Relaxed structures from a DFT study of the intrinsic stacking fault on (111) in a random fcc Ag0.25Au0.75 alloy

They can include metastable forms and reference structures, such as a clean host or a free molecule. Learned potentials proposed many of the starting structures, and made any amorphous part.

The alloy (18 Ag and 54 Au atoms), relaxed in r2SCAN:
72
Lattice="8.7372 -5.0444 0 0 10.0889 0 -1.4562 0.8407 14.3033" pbc="T T T"
Ag 4.388 -0.853 1.2
Au 1.47 -0.821 1.198
Au 7.303 -0.834 1.213
Au 0.018 1.685 1.183
Ag 2.911 1.674 1.193
Au 5.813 1.674 1.206
Au 1.469 4.22 1.201
Ag 4.376 4.189 1.197
Au 7.279 4.2 1.21
Au 2.941 6.728 1.203
Au 5.85 6.704 1.207
Au 0.016 6.756 1.205
Au 7.303 -2.532 3.598
Ag 0.008 0.009 3.584
Au 2.91 -0.004 3.592
Au 5.832 -0.012 3.584
Au 1.465 2.526 3.585
Au 4.376 2.503 3.577
Ag 7.28 2.522 3.582
Au 2.932 5.034 3.576
Ag 5.838 5.026 3.594
Au 0.011 5.066 3.607
Au 4.389 7.543 3.581
Au 1.46 7.591 3.597
Au 2.892 -1.669 5.974
Au 5.831 -1.703 5.961
Au 4.361 0.832 5.972
Au 7.286 0.828 5.967
Ag 1.457 0.851 5.968
Ag 0.008 3.354 5.975
Au 2.913 3.36 5.964
Au 5.84 3.351 5.958
Au 1.453 5.891 5.968
Au 4.366 5.872 5.966
Au 7.305 5.865 5.957
Ag -0.005 8.405 5.954
Au 7.28 -0.856 8.342
Au 4.339 -0.833 8.343
Au 0.015 1.67 8.34
Ag 2.905 1.685 8.336
Au 5.821 1.676 8.349
Ag 1.449 4.201 8.334
Au 4.355 4.201 8.344
Au 7.291 4.193 8.339
Au -0.006 6.726 8.346
Au 5.821 6.721 8.337
Ag 1.445 9.248 8.348
Au 2.884 6.737 8.352
Au 7.276 -2.518 10.738
Au 0.007 0.003 10.727
Ag 2.908 0 10.731
Au 5.813 0.018 10.718
Au 1.441 2.505 10.72
Au 4.356 2.519 10.704
Ag 7.281 2.541 10.719
Au -0.013 5.048 10.718
Au 2.882 5.033 10.713
Au 5.819 5.054 10.719
Ag 1.444 7.567 10.725
Au 4.345 7.574 10.707
Ag 7.277 -4.187 13.109
Au 5.811 -1.66 13.098
Ag 1.454 0.837 13.115
Au 4.361 0.86 13.118
Au 7.279 0.865 13.099
Au 2.897 3.345 13.11
Ag -0.01 3.373 13.115
Au 5.827 3.39 13.097
Au 1.444 5.865 13.111
Au 4.36 5.892 13.099
Au 0.013 8.43 13.094
Au 2.905 8.404 13.108

The alloy (18 Ag and 54 Au atoms), relaxed in r2SCAN:
72
Lattice="8.7372 -5.0444 0 0 10.0889 0 0 -1.6815 14.3037" pbc="T T T"
Au 7.275 -4.21 1.176
Au 2.924 -1.683 1.181
Ag 5.833 -1.675 1.188
Au 8.732 -1.71 1.179
Au 1.457 0.818 1.178
Ag 4.382 0.844 1.182
Au 7.293 0.844 1.2
Au 2.917 3.331 1.176
Ag 5.828 3.364 1.184
Au 1.455 5.865 1.19
Au 4.363 5.878 1.183
Au 0.006 8.395 1.189
Au 4.369 -2.504 3.579
Au 7.301 -2.529 3.585
Au 0.01 -0.018 3.593
Au 2.927 0.012 3.584
Au 5.838 0.01 3.565
Au 1.473 2.54 3.598
Au 4.38 2.541 3.572
Ag 7.283 2.518 3.586
Ag 0.001 5.036 3.576
Au 5.837 5.048 3.575
Au 2.913 5.076 3.584
Ag 1.461 7.576 3.58
Au 7.293 -4.22 5.977
Ag 2.916 -1.666 5.97
Au 5.819 -1.677 5.967
Ag 1.467 0.833 5.972
Au 7.296 0.833 5.964
Au 4.368 0.852 5.975
Au 0.004 3.356 5.971
Au 2.91 3.381 5.975
Au 5.826 3.367 5.966
Ag 1.449 5.888 5.952
Au 4.347 5.915 5.976
Au 0.022 8.388 5.96
Au 5.796 -3.347 8.343
Au 1.472 -0.852 8.341
Ag 4.363 -0.834 8.339
Au 0.006 1.672 8.346
Ag 2.905 1.683 8.338
Au 5.814 1.685 8.345
Au 1.45 4.204 8.348
Au 4.345 4.22 8.349
Au 7.281 4.201 8.347
Au 0.012 6.717 8.347
Ag 2.899 6.729 8.35
Au 7.275 -0.845 8.358
Ag 4.365 -2.519 10.728
Au 7.273 -2.511 10.721
Au 0.004 -0.004 10.737
Au 2.902 -0.023 10.719
Au 5.811 0.003 10.713
Ag 8.736 0.01 10.722
Au 1.451 2.517 10.727
Au 4.348 2.52 10.711
Au 7.274 2.529 10.73
Ag 2.903 5.042 10.724
Au 5.803 5.06 10.71
Au 1.463 7.561 10.733
Au 7.276 -4.197 13.092
Ag 2.914 -1.692 13.11
Au 5.821 -1.667 13.112
Ag 1.454 0.824 13.108
Au 4.361 0.824 13.099
Au 7.282 0.85 13.103
Au 2.911 3.346 13.093
Au 0.004 3.36 13.094
Au 5.819 3.372 13.103
Ag 8.73 3.359 13.104
Au 1.463 5.886 13.082
Au 4.366 5.9 13.103

The alloy (18 Ag and 54 Au atoms), relaxed in r2SCAN:
72
Lattice="8.7372 -5.0444 0 0 10.0889 0 1.4562 0.8407 14.3034" pbc="T T T"
Ag 5.825 -1.672 1.174
Au 8.73 -1.679 1.17
Au 1.448 0.831 1.171
Ag 4.363 0.836 1.18
Au 7.285 0.86 1.187
Au 2.925 3.333 1.167
Ag 5.836 3.362 1.175
Au 8.746 3.369 1.19
Au 1.465 5.884 1.173
Au 4.383 5.87 1.179
Au 7.292 5.888 1.179
Au 2.916 8.411 1.188
Au 8.734 -3.35 3.575
Au 4.365 -0.856 3.568
Au 7.27 -0.82 3.558
Au 2.911 1.668 3.575
Au 5.833 1.685 3.556
Ag 8.75 1.693 3.568
Au 1.455 4.204 3.555
Au 4.383 4.172 3.569
Ag 7.3 4.209 3.559
Au 2.92 6.703 3.564
Au 5.831 6.715 3.556
Ag 1.467 9.251 3.576
Au 1.465 5.878 5.949
Au 5.813 -1.667 5.971
Au 8.748 -1.672 5.966
Au 1.46 0.824 5.963
Ag 4.356 0.838 5.958
Au 7.266 0.841 5.968
Au 8.734 3.344 5.953
Ag 2.915 3.356 5.968
Au 5.823 3.356 5.96
Au 4.385 5.884 5.966
Au 7.289 5.88 5.96
Ag 2.903 8.391 5.956
Ag 4.358 -0.843 8.347
Au 2.925 1.669 8.336
Ag 5.815 1.685 8.34
Au 1.463 4.203 8.346
Ag 4.363 4.2 8.341
Au 2.914 6.723 8.347
Au 8.739 -3.357 8.35
Au 7.254 -0.826 8.358
Au 8.733 1.683 8.363
Au 7.269 4.205 8.352
Au 5.81 6.738 8.355
Au 1.467 9.239 8.352
Au 7.263 -2.51 10.722
Au 2.924 -0.001 10.737
Ag 5.822 0.004 10.731
Au 8.732 0.016 10.726
Au 1.464 2.525 10.736
Au 4.357 2.501 10.72
Au 7.263 2.526 10.716
Au 5.804 5.043 10.719
Au 2.908 5.05 10.731
Au 8.731 5.053 10.734
Ag 1.459 7.582 10.725
Ag 4.363 7.568 10.726
Au 5.825 -1.664 13.108
Au 8.738 -1.666 13.095
Ag 1.452 0.842 13.102
Ag 4.368 0.834 13.116
Au 7.276 0.859 13.112
Au 5.815 3.348 13.1
Ag 2.91 3.357 13.108
Au 8.74 3.375 13.102
Au 1.462 5.894 13.102
Au 4.376 5.876 13.1
Au 7.288 5.898 13.113
Au 2.923 8.414 13.087

The alloy (18 Ag and 54 Au atoms), relaxed in r2SCAN:
72
Lattice="8.7372 -5.0444 0 0 10.0889 0 -1.4562 0.8407 14.3047" pbc="T T T"
Au 7.288 -4.205 1.176
Au 2.913 -1.668 1.185
Ag 5.823 -1.675 1.174
Au 1.454 0.841 1.176
Ag 4.364 0.837 1.177
Au 7.279 0.855 1.191
Au 2.922 3.348 1.168
Au -0.003 3.367 1.181
Ag 5.834 3.36 1.179
Au 1.467 5.898 1.18
Au 4.385 5.876 1.184
Au 0.005 8.417 1.19
Au 5.825 1.675 3.548
Au 4.379 4.189 3.547
Ag 1.455 -0.83 3.57
Au 4.353 -0.843 3.554
Au 7.268 -0.838 3.551
Au 0.001 1.686 3.566
Au 2.907 1.683 3.564
Au 1.454 4.22 3.557
Ag 7.286 4.201 3.559
Ag -0.003 6.735 3.558
Au 2.901 6.737 3.562
Au 5.825 6.715 3.553
Au 7.265 -2.521 5.946
Au 0.01 -0.002 5.935
Au 5.813 0.012 5.949
Au 4.36 2.526 5.946
Au 7.292 2.537 5.936
Au -0.005 5.04 5.937
Au 5.808 5.048 5.941
Ag 1.445 7.558 5.945
Au 4.337 7.576 5.944
Ag 2.911 0.006 5.952
Ag 1.444 2.513 5.951
Au 2.887 5.037 5.951
Au 4.357 -0.857 8.345
Au 7.304 -0.853 8.341
Au 0.029 1.669 8.334
Ag 2.913 1.676 8.333
Ag 1.457 4.216 8.339
Au 4.357 4.187 8.341
Au 0.002 6.724 8.346
Au 5.838 6.707 8.347
Ag 1.451 9.246 8.336
Au 5.804 1.66 8.355
Au 7.289 4.184 8.351
Au 2.914 6.738 8.35
Au 4.365 -2.514 10.739
Au 7.295 -2.522 10.739
Au 0.013 -0.001 10.738
Ag 2.919 -0.006 10.728
Au 5.834 0.011 10.729
Au 1.452 2.499 10.723
Au 4.355 2.516 10.725
Ag 7.285 2.532 10.729
Au 2.899 5.032 10.722
Au 5.823 5.044 10.736
Au 0.003 5.054 10.739
Ag 1.46 7.567 10.722
Ag 7.283 -4.201 13.107
Au 2.917 -1.667 13.11
Au 5.836 -1.665 13.105
Ag 1.458 0.833 13.115
Au 4.366 0.855 13.113
Au 7.291 0.855 13.115
Au 2.904 3.347 13.107
Ag 0.001 3.359 13.113
Au 5.832 3.374 13.109
Au 1.467 5.879 13.102
Au 4.377 5.891 13.111
Au 0.016 8.414 13.087

The alloy (18 Ag and 54 Au atoms), relaxed in r2SCAN:
72
Lattice="8.7372 -5.0444 0 0 10.0889 0 0 -1.6815 14.3033" pbc="T T T"
Au 7.295 -4.205 1.181
Au 2.915 -1.669 1.185
Ag 5.829 -1.675 1.187
Au 1.457 0.84 1.177
Ag 4.364 0.834 1.181
Au 7.284 0.85 1.19
Au 2.922 3.349 1.175
Au 0.003 3.362 1.189
Ag 5.837 3.36 1.187
Au 1.469 5.896 1.185
Au 4.385 5.878 1.187
Au 0.007 8.413 1.186
Au 5.835 1.667 3.547
Au 5.829 -3.381 3.552
Ag 1.461 -0.834 3.563
Au 4.358 -0.84 3.562
Au 7.28 -0.846 3.558
Au 0.012 1.669 3.579
Au 2.919 1.683 3.567
Au 1.462 4.213 3.565
Au 4.385 4.19 3.552
Ag 7.293 4.192 3.561
Ag 0.004 6.724 3.561
Au 2.908 6.745 3.567
Au 7.28 -2.539 5.926
Au 0.014 -0.024 5.931
Ag 2.912 0.009 5.95
Au 5.818 -0.006 5.946
Ag 1.462 2.512 5.944
Au 4.368 2.516 5.944
Au 7.292 2.511 5.926
Au 0.009 5.03 5.941
Au 2.904 5.048 5.939
Au 5.817 5.03 5.935
Ag 1.451 7.565 5.932
Au 4.347 -2.506 5.951
Au 7.266 -4.202 8.318
Ag 2.903 -1.688 8.334
Au 5.816 -1.671 8.325
Au 1.455 0.824 8.313
Ag 4.362 0.84 8.325
Au 7.287 0.839 8.329
Au 0.006 3.351 8.328
Ag 2.904 3.352 8.32
Au 5.8 3.36 8.328
Au 8.733 3.355 8.32
Au 1.462 5.877 8.339
Au 4.348 5.89 8.333
Au 8.736 -5.052 10.738
Ag 4.371 -2.511 10.721
Au 7.292 -2.515 10.725
Au 2.9 0.004 10.722
Au 5.807 -0.007 10.71
Ag 8.736 0.007 10.725
Au 1.464 2.541 10.721
Au 4.351 2.535 10.715
Au 7.254 2.511 10.729
Ag 2.915 5.067 10.72
Au 5.812 5.062 10.719
Au 1.445 7.574 10.73
Au 7.288 -4.189 13.11
Ag 2.911 -1.684 13.106
Au 5.821 -1.67 13.117
Ag 1.455 0.84 13.115
Au 4.362 0.829 13.118
Au 7.278 0.847 13.109
Au 0.013 3.372 13.112
Au 2.92 3.365 13.105
Au 5.829 3.373 13.119
Ag 8.732 3.362 13.107
Au 1.467 5.897 13.09
Au 4.376 5.907 13.114

The alloy (18 Ag and 54 Au atoms), relaxed in r2SCAN:
72
Lattice="8.7372 -5.0444 0 0 10.0889 0 1.4562 0.8407 14.3037" pbc="T T T"
Ag 5.819 -1.68 1.187
Au 8.736 -1.685 1.192
Au 1.454 0.84 1.172
Ag 4.359 0.836 1.187
Au 7.27 0.844 1.194
Au 2.921 3.35 1.176
Ag 5.839 3.357 1.188
Au 8.738 3.363 1.193
Au 1.464 5.884 1.195
Au 4.387 5.877 1.198
Au 7.291 5.876 1.181
Au 2.905 8.416 1.181
Au 8.751 -3.374 3.573
Au 4.354 -0.845 3.561
Au 7.277 -0.848 3.561
Au 2.917 1.685 3.567
Au 5.832 1.668 3.558
Ag 8.736 1.678 3.561
Au 1.461 4.214 3.573
Au 4.385 4.192 3.557
Ag 7.293 4.19 3.568
Au 2.908 6.744 3.568
Au 5.837 6.708 3.561
Ag 1.461 9.255 3.564
Au 7.286 -2.54 5.936
Ag 2.913 0.012 5.946
Au 5.816 -0.008 5.947
Au 8.744 -0.015 5.943
Ag 1.465 2.514 5.949
Au 4.373 2.523 5.943
Au 7.302 2.511 5.938
Au 5.825 5.035 5.943
Au 8.761 5.024 5.933
Au 2.908 5.054 5.94
Ag 1.451 7.563 5.935
Au 4.345 7.586 5.948
Au 5.789 -1.666 8.319
Au 8.737 -1.691 8.319
Au 1.475 0.834 8.313
Au 7.281 0.839 8.324
Ag 4.367 0.853 8.315
Ag 2.914 3.364 8.312
Au 5.827 3.368 8.316
Au 8.761 3.356 8.325
Au 1.458 5.876 8.329
Au 4.346 5.899 8.319
Au 7.284 5.893 8.311
Ag 2.902 8.407 8.331
Au 8.738 -3.337 10.714
Ag 4.361 -0.831 10.712
Au 7.248 -0.815 10.707
Au 2.916 1.68 10.71
Au 5.822 1.703 10.702
Ag 8.743 1.691 10.702
Au 1.447 4.209 10.714
Au 4.368 4.199 10.701
Au 7.302 4.228 10.703
Ag 2.905 6.705 10.718
Au 5.803 6.738 10.69
Au 1.481 9.254 10.713
Au 5.808 -1.676 13.108
Au 8.738 -1.671 13.111
Ag 1.455 0.84 13.101
Ag 4.358 0.842 13.106
Au 7.256 0.842 13.107
Ag 2.917 3.368 13.098
Au 5.825 3.361 13.115
Au 8.729 3.351 13.095
Au 1.449 5.873 13.109
Au 4.38 5.885 13.099
Au 7.292 5.895 13.107
Au 2.898 8.4 13.089
